Relaxed crystal structures

Mg4Al3Ru(HPO4)4(PO4)4·8H2O (P1), relaxed in r2SCAN:
{"group": "P1", "cell": {"a": 9.488, "b": 9.811, "c": 9.132, "alpha": 97.28, "beta": 64.47, "gamma": 82.08}, "sites": [["Mg", "1a", 0.3263, 0.348, 0.6744], ["Mg", "1a", 0.9279, 0.6564, 0.5774], ["Mg", "1a", 0.8471, 0.3476, 0.178], ["Mg", "1a", 0.4304, 0.653, 0.074], ["Ru", "1a", 0.7565, 0.1028, 0.7249], ["Al", "1a", 0.9323, 0.8816, 0.0263], ["Al", "1a", 0.2719, 0.1157, 0.19], ["Al", "1a", 0.4473, 0.8629, 0.5203], ["H", "1a", 0.9484, 0.1725, 0.8899], ["H", "1a", 0.6457, 0.8785, 0.7098], ["H", "1a", 0.3528, 0.8216, 0.9004], ["H", "1a", 0.1088, 0.2049, 0.6153], ["H", "1a", 0.396, 0.6735, 0.7872], ["H", "1a", 0.092, 0.3471, 0.5631], ["H", "1a", 0.7607, 0.4863, 0.967], ["H", "1a", 0.7164, 0.5237, 0.5177], ["H", "1a", 0.6119, 0.2024, 0.4244], ["H", "1a", 0.6717, 0.8554, 0.8619], ["H", "1a", 0.4691, 0.1661, 0.3937], ["H", "1a", 0.1517, 0.8351, 0.1978], ["H", "1a", 0.8468, 0.8369, 0.4273], ["H", "1a", 0.6854, 0.1287, 0.038], ["H", "1a", 0.874, 0.6968, 0.305], ["H", "1a", 0.5768, 0.2557, 0.0177], ["H", "1a", 0.2613, 0.4942, 0.4636], ["H", "1a", 0.2165, 0.5158, 0.0109], ["H", "1a", 0.092, 0.1896, 0.9198], ["H", "1a", 0.1754, 0.8048, 0.3493], ["P", "1a", 0.5749, 0.9194, 0.1667], ["P", "1a", 0.9215, 0.0764, 0.329], ["P", "1a", 0.65, 0.4306, 0.7331], ["P", "1a", 0.9766, 0.5692, 0.9092], ["P", "1a", 0.0876, 0.9194, 0.6566], ["P", "1a", 0.3933, 0.0842, 0.8199], ["P", "1a", 0.1592, 0.4322, 0.2328], ["P", "1a", 0.4859, 0.5595, 0.4018], ["O", "1a", 0.5767, 0.8755, 0.3207], ["O", "1a", 0.0755, 0.1133, 0.3261], ["O", "1a", 0.3633, 0.722, 0.8998], ["O", "1a", 0.1649, 0.2799, 0.5805], ["O", "1a", 0.501, 0.4244, 0.7139], ["O", "1a", 0.9515, 0.6001, 0.7647], ["O", "1a", -0.0242, 0.1904, 0.9804], ["O", "1a", 0.7256, 0.8795, 0.751], ["O", "1a", 0.617, 0.5007, 0.907], ["O", "1a", 0.6457, 0.4655, 0.3515], ["O", "1a", 0.9812, 0.0669, 0.6924], ["O", "1a", 0.474, 0.945, 0.6853], ["O", "1a", 0.5689, 0.8049, 0.045], ["O", "1a", 0.8148, 0.1972, 0.3155], ["O", "1a", 0.8486, 0.4783, 0.0017], ["O", "1a", 0.741, 0.5342, 0.6121], ["O", "1a", 0.8313, 0.0159, 0.4843], ["O", "1a", 0.7344, 0.9707, 0.0786], ["O", "1a", 0.7795, 0.2945, 0.6693], ["O", "1a", 0.9321, 0.7054, 0.0423], ["O", "1a", 0.0661, 0.8853, 0.8246], ["O", "1a", 0.5236, 0.1614, 0.8137], ["O", "1a", 0.8475, 0.7356, 0.4188], ["O", "1a", 0.6862, 0.2041, -0.0238], ["O", "1a", 0.0131, 0.4145, 0.2147], ["O", "1a", 0.4556, 0.6043, 0.2659], ["O", "1a", 0.4993, 0.1951, 0.4794], ["O", "1a", 0.2338, 0.8117, 0.2324], ["O", "1a", 0.1216, 0.5106, 0.4043], ["O", "1a", 0.1413, 0.4893, 0.8697], ["O", "1a", 0.4382, 0.051, 0.222], ["O", "1a", 0.9797, 0.9478, 0.1817], ["O", "1a", 0.0571, 0.8052, 0.5549], ["O", "1a", 0.2708, 0.1831, 0.7987], ["O", "1a", 0.3482, 0.4795, 0.4986], ["O", "1a", 0.2514, 0.5213, 0.0998], ["O", "1a", 0.3176, 0.0333, 0.9859], ["O", "1a", 0.2574, 0.9414, 0.5589], ["O", "1a", 0.2813, 0.2929, 0.1883], ["O", "1a", 0.4627, 0.6873, 0.5362]]}

Mg4Al3Os(HPO4)4(PO4)4·8H2O (P1), relaxed in r2SCAN:
{"group": "P1", "cell": {"a": 9.489, "b": 9.816, "c": 9.125, "alpha": 97.16, "beta": 64.55, "gamma": 82.13}, "sites": [["Mg", "1a", 0.3254, 0.3479, 0.6757], ["Mg", "1a", 0.9286, 0.6548, 0.5761], ["Mg", "1a", 0.8464, 0.3474, 0.179], ["Mg", "1a", 0.4295, 0.654, 0.0748], ["Os", "1a", 0.7543, 0.1022, 0.7264], ["Al", "1a", 0.9317, 0.8824, 0.0257], ["Al", "1a", 0.2715, 0.1155, 0.1904], ["Al", "1a", 0.447, 0.8622, 0.5202], ["H", "1a", 0.9448, 0.1744, 0.8899], ["H", "1a", 0.6435, 0.8777, 0.7102], ["H", "1a", 0.3512, 0.8213, 0.8999], ["H", "1a", 0.1094, 0.2043, 0.6148], ["H", "1a", 0.3948, 0.6729, 0.7879], ["H", "1a", 0.092, 0.3466, 0.5628], ["H", "1a", 0.7598, 0.4878, 0.9686], ["H", "1a", 0.7154, 0.5244, 0.5185], ["H", "1a", 0.6111, 0.2022, 0.4264], ["H", "1a", 0.6716, 0.8567, 0.8618], ["H", "1a", 0.4682, 0.166, 0.3958], ["H", "1a", 0.1513, 0.8352, 0.1973], ["H", "1a", 0.8477, 0.836, 0.4268], ["H", "1a", 0.6817, 0.1307, 0.0407], ["H", "1a", 0.8741, 0.6967, 0.3041], ["H", "1a", 0.5723, 0.257, 0.0202], ["H", "1a", 0.2615, 0.4936, 0.4637], ["H", "1a", 0.216, 0.5161, 0.0112], ["H", "1a", 0.0886, 0.1888, 0.9202], ["H", "1a", 0.1743, 0.8046, 0.3493], ["P", "1a", 0.5746, 0.9199, 0.1671], ["P", "1a", 0.9217, 0.0757, 0.3288], ["P", "1a", 0.649, 0.4321, 0.7348], ["P", "1a", 0.9763, 0.5697, 0.9095], ["P", "1a", 0.0876, 0.919, 0.6551], ["P", "1a", 0.3902, 0.0838, 0.8207], ["P", "1a", 0.1595, 0.4314, 0.2325], ["P", "1a", 0.4858, 0.5593, 0.4022], ["O", "1a", 0.5766, 0.8755, 0.3211], ["O", "1a", 0.0753, 0.1134, 0.3263], ["O", "1a", 0.3618, 0.7219, 0.9002], ["O", "1a", 0.1649, 0.2799, 0.5807], ["O", "1a", 0.5004, 0.4252, 0.7151], ["O", "1a", 0.9513, 0.5999, 0.7646], ["O", "1a", -0.0279, 0.1906, 0.9806], ["O", "1a", 0.724, 0.8805, 0.7504], ["O", "1a", 0.6158, 0.5031, 0.9083], ["O", "1a", 0.6454, 0.4652, 0.3518], ["O", "1a", 0.9831, 0.0665, 0.6881], ["O", "1a", 0.4713, 0.9446, 0.6868], ["O", "1a", 0.5683, 0.8059, 0.0453], ["O", "1a", 0.8144, 0.1968, 0.3165], ["O", "1a", 0.848, 0.4792, 0.0027], ["O", "1a", 0.7404, 0.5349, 0.6126], ["O", "1a", 0.8328, 0.0137, 0.4832], ["O", "1a", 0.7337, 0.9716, 0.0794], ["O", "1a", 0.7778, 0.2964, 0.6734], ["O", "1a", 0.9323, 0.7061, 0.0416], ["O", "1a", 0.0652, 0.8863, 0.8241], ["O", "1a", 0.52, 0.1619, 0.8141], ["O", "1a", 0.8481, 0.7348, 0.4178], ["O", "1a", 0.6816, 0.2051, -0.0224], ["O", "1a", 0.0137, 0.4131, 0.2141], ["O", "1a", 0.4552, 0.6047, 0.2665], ["O", "1a", 0.4985, 0.1951, 0.4814], ["O", "1a", 0.233, 0.8117, 0.2325], ["O", "1a", 0.1218, 0.5094, 0.4041], ["O", "1a", 0.1406, 0.4897, 0.8704], ["O", "1a", 0.4379, 0.0512, 0.2225], ["O", "1a", 0.9799, 0.9483, 0.1807], ["O", "1a", 0.0561, 0.8045, 0.5548], ["O", "1a", 0.2674, 0.182, 0.7993], ["O", "1a", 0.3481, 0.4793, 0.4991], ["O", "1a", 0.2512, 0.5211, 0.1001], ["O", "1a", 0.3156, 0.0331, 0.9871], ["O", "1a", 0.2578, 0.9395, 0.557], ["O", "1a", 0.2818, 0.2926, 0.188], ["O", "1a", 0.4635, 0.6866, 0.5364]]}

Mg3PdAl4(HPO4)4(PO4)4·8H2O (P1), relaxed in r2SCAN:
{"group": "P1", "cell": {"a": 9.279, "b": 10.123, "c": 9.282, "alpha": 98.62, "beta": 65.4, "gamma": 81.25}, "sites": [["Pd", "1a", 0.3313, 0.3455, 0.6618], ["Mg", "1a", 0.9235, 0.6508, 0.5859], ["Mg", "1a", 0.8367, 0.3505, 0.1699], ["Mg", "1a", 0.4223, 0.6527, 0.0839], ["Al", "1a", 0.7777, 0.1269, 0.6771], ["Al", "1a", 0.9245, 0.8767, 0.0307], ["Al", "1a", 0.279, 0.1268, 0.1797], ["Al", "1a", 0.4275, 0.8729, 0.5293], ["H", "1a", 0.9629, 0.1688, 0.8883], ["H", "1a", 0.6396, 0.8286, 0.7164], ["H", "1a", 0.3461, 0.8224, 0.9128], ["H", "1a", 0.1656, 0.1617, 0.588], ["H", "1a", 0.3678, 0.6765, 0.8115], ["H", "1a", 0.0495, 0.3022, 0.6173], ["H", "1a", 0.7591, 0.4951, 0.9672], ["H", "1a", 0.7223, 0.507, 0.5094], ["H", "1a", 0.6244, 0.2002, 0.4001], ["H", "1a", 0.6587, 0.7952, 0.8676], ["H", "1a", 0.4745, 0.1616, 0.3795], ["H", "1a", 0.1377, 0.8314, 0.217], ["H", "1a", 0.8437, 0.8281, 0.4206], ["H", "1a", 0.6704, 0.1728, 0.094], ["H", "1a", 0.864, 0.6873, 0.3119], ["H", "1a", 0.5569, 0.3128, 0.1189], ["H", "1a", 0.2619, 0.4952, 0.4541], ["H", "1a", 0.2167, 0.5093, 0.0104], ["H", "1a", 0.1146, 0.2004, 0.9088], ["H", "1a", 0.1577, 0.7944, 0.3664], ["P", "1a", 0.5615, 0.9209, 0.1789], ["P", "1a", 0.9275, 0.0809, 0.3125], ["P", "1a", 0.6603, 0.4391, 0.7337], ["P", "1a", 0.9792, 0.5684, 0.9118], ["P", "1a", 0.062, 0.9204, 0.678], ["P", "1a", 0.4269, 0.0761, 0.8151], ["P", "1a", 0.1597, 0.4354, 0.2305], ["P", "1a", 0.4867, 0.5662, 0.4024], ["O", "1a", 0.5576, 0.8823, 0.3342], ["O", "1a", 0.0844, 0.1158, 0.3072], ["O", "1a", 0.3445, 0.7279, 0.9185], ["O", "1a", 0.1631, 0.2555, 0.5752], ["O", "1a", 0.5076, 0.4278, 0.7205], ["O", "1a", 0.9666, 0.5859, 0.7599], ["O", "1a", -0.0016, 0.2, 0.969], ["O", "1a", 0.7201, 0.799, 0.753], ["O", "1a", 0.6288, 0.52, 0.8996], ["O", "1a", 0.653, 0.4855, 0.3702], ["O", "1a", 0.9273, 0.0541, 0.7296], ["O", "1a", 0.4803, 0.9429, 0.6799], ["O", "1a", 0.5476, 0.8061, 0.0668], ["O", "1a", 0.8183, 0.1986, 0.2984], ["O", "1a", 0.8499, 0.4835, 0.0014], ["O", "1a", 0.7582, 0.5166, 0.5979], ["O", "1a", 0.838, 0.039, 0.4752], ["O", "1a", 0.7227, 0.9658, 0.0912], ["O", "1a", 0.7839, 0.2993, 0.6896], ["O", "1a", 0.9281, 0.7061, 0.0403], ["O", "1a", 0.0552, 0.8857, 0.8358], ["O", "1a", 0.583, 0.1162, 0.8055], ["O", "1a", 0.8449, 0.7321, 0.42], ["O", "1a", 0.6668, 0.2694, 0.0963], ["O", "1a", 0.0115, 0.4145, 0.2123], ["O", "1a", 0.4715, 0.5906, 0.2539], ["O", "1a", 0.5151, 0.1826, 0.4592], ["O", "1a", 0.2184, 0.7999, 0.2526], ["O", "1a", 0.1239, 0.5164, 0.3982], ["O", "1a", 0.1464, 0.4931, 0.8842], ["O", "1a", 0.4255, 0.0544, 0.2355], ["O", "1a", 0.98, 0.9476, 0.1779], ["O", "1a", 0.0487, 0.8035, 0.5678], ["O", "1a", 0.3091, 0.1906, 0.8063], ["O", "1a", 0.3547, 0.4816, 0.4856], ["O", "1a", 0.254, 0.5169, 0.0993], ["O", "1a", 0.3427, 0.0338, 0.9782], ["O", "1a", 0.2252, 0.9622, 0.5897], ["O", "1a", 0.2875, 0.2983, 0.1867], ["O", "1a", 0.4377, 0.7008, 0.5351]]}

Mg3Al4Mo(HPO4)4(PO4)4·8H2O (P1), relaxed in r2SCAN:
{"group": "P1", "cell": {"a": 9.251, "b": 10.163, "c": 9.267, "alpha": 98.4, "beta": 65.64, "gamma": 80.81}, "sites": [["Mo", "1a", 0.3358, 0.3443, 0.6587], ["Mg", "1a", 0.9237, 0.6514, 0.5867], ["Mg", "1a", 0.838, 0.3506, 0.1685], ["Mg", "1a", 0.4221, 0.6527, 0.0857], ["Al", "1a", 0.7722, 0.1272, 0.6771], ["Al", "1a", 0.927, 0.8749, 0.0305], ["Al", "1a", 0.2767, 0.1262, 0.1792], ["Al", "1a", 0.4267, 0.8724, 0.5291], ["H", "1a", 0.9618, 0.1713, 0.8868], ["H", "1a", 0.6369, 0.829, 0.7175], ["H", "1a", 0.3457, 0.8141, 0.9026], ["H", "1a", 0.1709, 0.1535, 0.5843], ["H", "1a", 0.3716, 0.6616, 0.8163], ["H", "1a", 0.0633, 0.2967, 0.6029], ["H", "1a", 0.7629, 0.4963, 0.9651], ["H", "1a", 0.7263, 0.5075, 0.5073], ["H", "1a", 0.6263, 0.1975, 0.391], ["H", "1a", 0.6582, 0.7934, 0.8674], ["H", "1a", 0.4744, 0.1625, 0.369], ["H", "1a", 0.1386, 0.8324, 0.2176], ["H", "1a", 0.8437, 0.8278, 0.4208], ["H", "1a", 0.6704, 0.1759, 0.0906], ["H", "1a", 0.8672, 0.6882, 0.3098], ["H", "1a", 0.5569, 0.3164, 0.1171], ["H", "1a", 0.2628, 0.4961, 0.4584], ["H", "1a", 0.2173, 0.5085, 0.0122], ["H", "1a", 0.1148, 0.2012, 0.9054], ["H", "1a", 0.1568, 0.7946, 0.3679], ["P", "1a", 0.5625, 0.919, 0.1779], ["P", "1a", 0.9268, 0.0804, 0.3125], ["P", "1a", 0.6561, 0.4435, 0.7338], ["P", "1a", 0.9831, 0.5689, 0.9119], ["P", "1a", 0.0595, 0.9213, 0.6783], ["P", "1a", 0.4244, 0.0757, 0.8155], ["P", "1a", 0.1599, 0.4348, 0.2326], ["P", "1a", 0.4882, 0.5659, 0.4035], ["O", "1a", 0.5572, 0.8828, 0.3351], ["O", "1a", 0.0826, 0.1159, 0.3107], ["O", "1a", 0.3406, 0.7232, 0.9202], ["O", "1a", 0.1717, 0.2487, 0.5807], ["O", "1a", 0.4992, 0.4452, 0.7218], ["O", "1a", 0.9666, 0.5917, 0.7633], ["O", "1a", -0.0012, 0.201, 0.9668], ["O", "1a", 0.7183, 0.7975, 0.753], ["O", "1a", 0.629, 0.5205, 0.8993], ["O", "1a", 0.6555, 0.4847, 0.3701], ["O", "1a", 0.925, 0.0553, 0.7285], ["O", "1a", 0.4778, 0.9429, 0.6809], ["O", "1a", 0.5493, 0.8035, 0.067], ["O", "1a", 0.8185, 0.1973, 0.2949], ["O", "1a", 0.853, 0.485, 0.0007], ["O", "1a", 0.7605, 0.5169, 0.5974], ["O", "1a", 0.8347, 0.0393, 0.4749], ["O", "1a", 0.724, 0.9628, 0.0908], ["O", "1a", 0.7715, 0.2994, 0.6886], ["O", "1a", 0.935, 0.7045, 0.042], ["O", "1a", 0.0542, 0.887, 0.8361], ["O", "1a", 0.5812, 0.1117, 0.8096], ["O", "1a", 0.8455, 0.7319, 0.4191], ["O", "1a", 0.6673, 0.2721, 0.0935], ["O", "1a", 0.0116, 0.4145, 0.2134], ["O", "1a", 0.4703, 0.5878, 0.2552], ["O", "1a", 0.5125, 0.1892, 0.4497], ["O", "1a", 0.2186, 0.7994, 0.2542], ["O", "1a", 0.1241, 0.5149, 0.4004], ["O", "1a", 0.1512, 0.4908, 0.8824], ["O", "1a", 0.4261, 0.0518, 0.2313], ["O", "1a", 0.9821, 0.9474, 0.1778], ["O", "1a", 0.0461, 0.8048, 0.5688], ["O", "1a", 0.3108, 0.1912, 0.8013], ["O", "1a", 0.355, 0.4834, 0.4913], ["O", "1a", 0.2546, 0.5156, 0.1016], ["O", "1a", 0.3346, 0.0362, 0.9787], ["O", "1a", 0.2236, 0.9615, 0.5889], ["O", "1a", 0.2872, 0.2969, 0.1895], ["O", "1a", 0.4401, 0.7007, 0.5336]]}

Mg3Al4Mo(HPO4)4(PO4)4·8H2O (P1), relaxed in r2SCAN:
{"group": "P1", "cell": {"a": 9.442, "b": 10.105, "c": 9.236, "alpha": 97.53, "beta": 64.29, "gamma": 80.89}, "sites": [["Mo", "1a", 0.3211, 0.3458, 0.6702], ["Mg", "1a", 0.9239, 0.6538, 0.5839], ["Mg", "1a", 0.8321, 0.3506, 0.1736], ["Mg", "1a", 0.4219, 0.6544, 0.0843], ["Al", "1a", 0.7778, 0.1258, 0.6789], ["Al", "1a", 0.92, 0.8719, 0.0277], ["Al", "1a", 0.2665, 0.1342, 0.2048], ["Al", "1a", 0.426, 0.8755, 0.5345], ["H", "1a", 0.9676, 0.1746, 0.886], ["H", "1a", 0.6402, 0.8317, 0.7149], ["H", "1a", 0.3486, 0.8303, 0.9209], ["H", "1a", 0.1857, 0.1356, 0.5183], ["H", "1a", 0.3821, 0.6914, 0.8015], ["H", "1a", 0.0771, 0.2711, 0.5238], ["H", "1a", 0.7576, 0.4919, 0.967], ["H", "1a", 0.7248, 0.5111, 0.5135], ["H", "1a", 0.6133, 0.1963, 0.4005], ["H", "1a", 0.6603, 0.7969, 0.8657], ["H", "1a", 0.4651, 0.1575, 0.3802], ["H", "1a", 0.1384, 0.8334, 0.2109], ["H", "1a", 0.8459, 0.8291, 0.4164], ["H", "1a", 0.6687, 0.1746, 0.091], ["H", "1a", 0.8726, 0.6889, 0.3053], ["H", "1a", 0.5638, 0.3146, 0.1034], ["H", "1a", 0.2568, 0.4973, 0.4618], ["H", "1a", 0.211, 0.5201, 0.0138], ["H", "1a", 0.1136, 0.1994, 0.915], ["H", "1a", 0.159, 0.8013, 0.3622], ["P", "1a", 0.5639, 0.9171, 0.1754], ["P", "1a", 0.9134, 0.0778, 0.3077], ["P", "1a", 0.6647, 0.4364, 0.7358], ["P", "1a", 0.9728, 0.5683, 0.9139], ["P", "1a", 0.064, 0.9194, 0.6739], ["P", "1a", 0.4246, 0.0787, 0.8253], ["P", "1a", 0.1529, 0.4379, 0.2314], ["P", "1a", 0.479, 0.5693, 0.4101], ["O", "1a", 0.5592, 0.8817, 0.3347], ["O", "1a", 0.0682, 0.1184, 0.2814], ["O", "1a", 0.3548, 0.7327, 0.9137], ["O", "1a", 0.1841, 0.21, 0.4611], ["O", "1a", 0.5171, 0.4223, 0.7202], ["O", "1a", 0.9605, 0.5932, 0.7637], ["O", "1a", -0.0018, 0.1993, 0.9713], ["O", "1a", 0.7208, 0.8026, 0.7498], ["O", "1a", 0.6293, 0.5149, 0.9046], ["O", "1a", 0.6426, 0.4846, 0.3732], ["O", "1a", 0.9297, 0.0523, 0.7259], ["O", "1a", 0.4715, 0.9475, 0.6885], ["O", "1a", 0.5527, 0.8, 0.0664], ["O", "1a", 0.7973, 0.1925, 0.2974], ["O", "1a", 0.8464, 0.4814, 0.0028], ["O", "1a", 0.7604, 0.519, 0.6002], ["O", "1a", 0.8338, 0.0391, 0.4773], ["O", "1a", 0.7235, 0.9613, 0.0814], ["O", "1a", 0.7897, 0.2973, 0.6882], ["O", "1a", 0.9236, 0.7022, 0.0457], ["O", "1a", 0.0568, 0.8816, 0.8322], ["O", "1a", 0.5824, 0.1158, 0.8064], ["O", "1a", 0.8505, 0.7324, 0.4151], ["O", "1a", 0.6689, 0.2703, 0.089], ["O", "1a", 0.0032, 0.4211, 0.2184], ["O", "1a", 0.458, 0.5964, 0.2647], ["O", "1a", 0.4987, 0.1888, 0.4619], ["O", "1a", 0.2191, 0.809, 0.2471], ["O", "1a", 0.1202, 0.5121, 0.4014], ["O", "1a", 0.14, 0.4926, 0.883], ["O", "1a", 0.4303, 0.0496, 0.2297], ["O", "1a", 0.9628, 0.9406, 0.182], ["O", "1a", 0.0531, 0.8034, 0.5627], ["O", "1a", 0.3109, 0.196, 0.8138], ["O", "1a", 0.3424, 0.4874, 0.501], ["O", "1a", 0.2428, 0.5279, 0.1044], ["O", "1a", 0.3414, 0.0386, 0.9911], ["O", "1a", 0.2267, 0.9616, 0.5844], ["O", "1a", 0.2818, 0.3011, 0.1761], ["O", "1a", 0.4344, 0.7023, 0.5431]]}

Mg3Al4Mo(HPO4)4(PO4)4·8H2O (P1), relaxed in PBE0:
{"group": "P1", "cell": {"a": 9.45, "b": 10.48, "c": 9.355, "alpha": 98.53, "beta": 65.89, "gamma": 79.02}, "sites": [["Mo", "1a", 0.3281, 0.3461, 0.648], ["Mg", "1a", 0.9187, 0.6512, 0.5907], ["Mg", "1a", 0.8392, 0.354, 0.1663], ["Mg", "1a", 0.4165, 0.6555, 0.0893], ["Al", "1a", 0.7705, 0.1301, 0.6652], ["Al", "1a", 0.9109, 0.8687, 0.0293], ["Al", "1a", 0.2707, 0.1299, 0.1669], ["Al", "1a", 0.4079, 0.8708, 0.5291], ["H", "1a", 0.959, 0.1781, 0.8865], ["H", "1a", 0.6299, 0.8276, 0.7154], ["H", "1a", 0.3558, 0.7768, 0.8736], ["H", "1a", 0.1461, 0.1377, 0.5541], ["H", "1a", 0.3849, 0.6207, 0.8268], ["H", "1a", 0.0307, 0.2721, 0.5759], ["H", "1a", 0.7654, 0.5038, 0.9635], ["H", "1a", 0.7285, 0.5027, 0.5167], ["H", "1a", 0.6192, 0.2002, 0.3689], ["H", "1a", 0.6406, 0.7909, 0.8681], ["H", "1a", 0.468, 0.1582, 0.3581], ["H", "1a", 0.1292, 0.8297, 0.2183], ["H", "1a", 0.8519, 0.7875, 0.3826], ["H", "1a", 0.6213, 0.2337, 0.1121], ["H", "1a", 0.8676, 0.6369, 0.3242], ["H", "1a", 0.581, 0.3826, 0.1071], ["H", "1a", 0.2622, 0.5024, 0.4538], ["H", "1a", 0.2138, 0.5016, 0.0139], ["H", "1a", 0.1147, 0.208, 0.8871], ["H", "1a", 0.1398, 0.7915, 0.3703], ["P", "1a", 0.5432, 0.9177, 0.1777], ["P", "1a", 0.9224, 0.0798, 0.2916], ["P", "1a", 0.6577, 0.4443, 0.7395], ["P", "1a", 0.9818, 0.5677, 0.9075], ["P", "1a", 0.0401, 0.9189, 0.6812], ["P", "1a", 0.4245, 0.0766, 0.793], ["P", "1a", 0.1488, 0.4375, 0.2356], ["P", "1a", 0.4836, 0.5654, 0.4004], ["O", "1a", 0.5255, 0.8884, 0.339], ["O", "1a", 0.0824, 0.1071, 0.2653], ["O", "1a", 0.3387, 0.701, 0.9176], ["O", "1a", 0.143, 0.2226, 0.5257], ["O", "1a", 0.5037, 0.4527, 0.7271], ["O", "1a", 0.965, 0.5891, 0.7604], ["O", "1a", 0.0022, 0.2129, 0.9561], ["O", "1a", 0.7038, 0.789, 0.7544], ["O", "1a", 0.6311, 0.5211, 0.9032], ["O", "1a", 0.6471, 0.4834, 0.3704], ["O", "1a", 0.9101, 0.0527, 0.7263], ["O", "1a", 0.4673, 0.9408, 0.6711], ["O", "1a", 0.5263, 0.8059, 0.0708], ["O", "1a", 0.8124, 0.1932, 0.2724], ["O", "1a", 0.8521, 0.4942, 0.0009], ["O", "1a", 0.7653, 0.5084, 0.6016], ["O", "1a", 0.8418, 0.0555, 0.4609], ["O", "1a", 0.7074, 0.9455, 0.0931], ["O", "1a", 0.7647, 0.2994, 0.6967], ["O", "1a", 0.9415, 0.7005, 0.0315], ["O", "1a", 0.0282, 0.8879, 0.8397], ["O", "1a", 0.5819, 0.1087, 0.7715], ["O", "1a", 0.837, 0.7079, 0.419], ["O", "1a", 0.6688, 0.3048, 0.0825], ["O", "1a", -0.0036, 0.4304, 0.2232], ["O", "1a", 0.4682, 0.5789, 0.2494], ["O", "1a", 0.5056, 0.2003, 0.4299], ["O", "1a", 0.2034, 0.7911, 0.2571], ["O", "1a", 0.1204, 0.5162, 0.3993], ["O", "1a", 0.1471, 0.4823, 0.8729], ["O", "1a", 0.4171, 0.0534, 0.2205], ["O", "1a", 0.9629, 0.9428, 0.1739], ["O", "1a", 0.0271, 0.8058, 0.5723], ["O", "1a", 0.3132, 0.1877, 0.7712], ["O", "1a", 0.3494, 0.492, 0.4909], ["O", "1a", 0.244, 0.511, 0.1043], ["O", "1a", 0.3426, 0.0522, 0.961], ["O", "1a", 0.2032, 0.9508, 0.5956], ["O", "1a", 0.267, 0.2979, 0.1896], ["O", "1a", 0.4345, 0.7011, 0.5223]]}

Mg3Al4Mo(HPO4)4(PO4)4·8H2O (P1), relaxed in PBE0:
{"group": "P1", "cell": {"a": 9.332, "b": 10.301, "c": 9.333, "alpha": 98.91, "beta": 65.99, "gamma": 80.5}, "sites": [["Mo", "1a", 0.3368, 0.3463, 0.6557], ["Mg", "1a", 0.9213, 0.6517, 0.5909], ["Mg", "1a", 0.8404, 0.3518, 0.169], ["Mg", "1a", 0.4208, 0.6526, 0.0894], ["Al", "1a", 0.7746, 0.1284, 0.6705], ["Al", "1a", 0.9209, 0.8734, 0.0315], ["Al", "1a", 0.2779, 0.1284, 0.1736], ["Al", "1a", 0.4191, 0.8722, 0.531], ["H", "1a", 0.9658, 0.1748, 0.8863], ["H", "1a", 0.6349, 0.8289, 0.7206], ["H", "1a", 0.3558, 0.7908, 0.8838], ["H", "1a", 0.1671, 0.161, 0.5897], ["H", "1a", 0.3749, 0.6355, 0.8259], ["H", "1a", 0.0659, 0.303, 0.6028], ["H", "1a", 0.7644, 0.4992, 0.9657], ["H", "1a", 0.7228, 0.5054, 0.5128], ["H", "1a", 0.6292, 0.2014, 0.3861], ["H", "1a", 0.6509, 0.7919, 0.8709], ["H", "1a", 0.4788, 0.1638, 0.367], ["H", "1a", 0.1377, 0.8303, 0.219], ["H", "1a", 0.846, 0.8195, 0.4166], ["H", "1a", 0.6618, 0.1882, 0.0926], ["H", "1a", 0.8651, 0.677, 0.3177], ["H", "1a", 0.5677, 0.3341, 0.1132], ["H", "1a", 0.2638, 0.4992, 0.4597], ["H", "1a", 0.2138, 0.505, 0.0172], ["H", "1a", 0.1187, 0.2067, 0.8997], ["H", "1a", 0.1501, 0.7922, 0.3702], ["P", "1a", 0.5543, 0.9205, 0.1814], ["P", "1a", 0.9306, 0.0797, 0.3043], ["P", "1a", 0.6539, 0.4426, 0.7359], ["P", "1a", 0.9834, 0.568, 0.9095], ["P", "1a", 0.0514, 0.9229, 0.6818], ["P", "1a", 0.4279, 0.0761, 0.807], ["P", "1a", 0.1547, 0.4364, 0.2369], ["P", "1a", 0.4878, 0.5649, 0.4017], ["O", "1a", 0.5417, 0.8884, 0.3404], ["O", "1a", 0.0876, 0.1118, 0.2966], ["O", "1a", 0.3401, 0.7098, 0.9204], ["O", "1a", 0.1719, 0.2528, 0.5814], ["O", "1a", 0.4988, 0.4443, 0.723], ["O", "1a", 0.9663, 0.5877, 0.7617], ["O", "1a", 0.0043, 0.2089, 0.9623], ["O", "1a", 0.7121, 0.7926, 0.7574], ["O", "1a", 0.6264, 0.5193, 0.9006], ["O", "1a", 0.6527, 0.484, 0.3703], ["O", "1a", 0.9222, 0.0575, 0.7268], ["O", "1a", 0.4742, 0.9412, 0.6793], ["O", "1a", 0.5389, 0.8062, 0.0724], ["O", "1a", 0.8235, 0.1951, 0.2859], ["O", "1a", 0.8531, 0.4891, 0.0007], ["O", "1a", 0.7564, 0.5144, 0.6017], ["O", "1a", 0.8416, 0.0445, 0.4676], ["O", "1a", 0.7175, 0.9567, 0.0969], ["O", "1a", 0.7674, 0.2998, 0.6902], ["O", "1a", 0.9382, 0.7037, 0.0354], ["O", "1a", 0.0398, 0.8916, 0.8406], ["O", "1a", 0.5867, 0.1079, 0.7935], ["O", "1a", 0.8415, 0.7278, 0.4239], ["O", "1a", 0.6724, 0.2792, 0.0896], ["O", "1a", 0.006, 0.4203, 0.2191], ["O", "1a", 0.4709, 0.581, 0.2525], ["O", "1a", 0.5165, 0.196, 0.4451], ["O", "1a", 0.2134, 0.7938, 0.2575], ["O", "1a", 0.1212, 0.517, 0.4025], ["O", "1a", 0.149, 0.4881, 0.8798], ["O", "1a", 0.4248, 0.055, 0.2283], ["O", "1a", 0.9798, 0.9459, 0.1746], ["O", "1a", 0.0366, 0.8077, 0.5734], ["O", "1a", 0.3175, 0.19, 0.7898], ["O", "1a", 0.3547, 0.487, 0.4919], ["O", "1a", 0.2495, 0.513, 0.1056], ["O", "1a", 0.3414, 0.0442, 0.972], ["O", "1a", 0.2158, 0.9578, 0.5958], ["O", "1a", 0.2779, 0.2989, 0.1944], ["O", "1a", 0.4406, 0.701, 0.5262]]}
